Crystal record: Ba4NiTaO8 (Cmmm)

This crystal was built from Ba4NiSbO8 (Cmmm; itself a constructed crystal) by replacing Sb by Ta.

We optimised the atoms and lattice with plane-wave r2SCAN in VASP, keeping the symmetry. We then ran the hybrid HSE06 (VASP) on the result. For comparison we relaxed it with PBEsol (VASP).

Computing times, on virtual CPUs of a shared Intel Xeon server
Method | k-points | One run
r2SCAN (VASP) | 6×6×5 | not given
PBEsol (VASP) | 6×6×5 | not given
B3PW91 (VASP) | 3×3×3 | not given
HSE06 (VASP) | 3×3×3 | not given
PBEsol+DMFT (w2dynamics) | 6×6×6 | 25 min on 8 CPUs
One run is the wall time to compute the 14-atom cell from scratch, at fixed geometry with those k-points, plus any analysis of its bands, orbitals and charges, which differs between methods. DMFT's k-points and times are for primitive cells, which can have fewer atoms, and one run covers its bands and all the iterations of its loop.

The spins were started parallel, and another order may lie lower.

data_Ba4NiTaO8
_symmetry_space_group_name_H-M 'Cmmm'
_symmetry_Int_Tables_number 65
_cell_length_a 5.739
_cell_length_b 13.195
_cell_length_c 5.72
_cell_angle_alpha 90
_cell_angle_beta 90
_cell_angle_gamma 90
loop_
_atom_site_label
_atom_site_fract_x
_atom_site_fract_y
_atom_site_fract_z
O1 0 0.1474 0
O2 0 0.347 0.5
O3 0.2554 0 0.2538
Ni1 0 0 0
Ta1 0 0.5 0.5
Ba1 0 0.3539 0
Ba2 0 0.1428 0.5

Ta has 6 O at 1.99 to 2.02 Å; Ni has 6 O at 1.95 to 2.06 Å.

Property | r2SCAN | HSE06 | PBEsol
Band gap (eV) | 0.47 | 1.75 | 0.10
Formation energy (eV/atom) | −2.826 | n/a | −2.624
Spin moment per atom (μB) | 0.07 | 0.07 | 0.07
Volume per atom (Å³) | 15.47 | n/a | 15.05
Harmonic-mean electron mass (m_e) | 1.028 | n/a | n/a

In r2SCAN the valence edge is mainly O p and Ni d; the conduction edge is mainly Ni d and O p. Dynamical mean-field theory (PBEsol+DMFT in w2dynamics; U = 8.9 eV and J = 0.93 eV on Ni d; a static U of 8 eV on O p) describes the paramagnet at 600 K. Such results depend on U and J, and a gap is typically 0.6 eV off. The paramagnet is an insulator, whose states are 61% Ni d just below the gap and 38% just above. It has a gap of about 0.6 eV and unscreened d moments of up to 1.1 μB.

At 0 K, the machine-learned potential SevenNet-0 finds no imaginary vibration in a supercell of 28 atoms.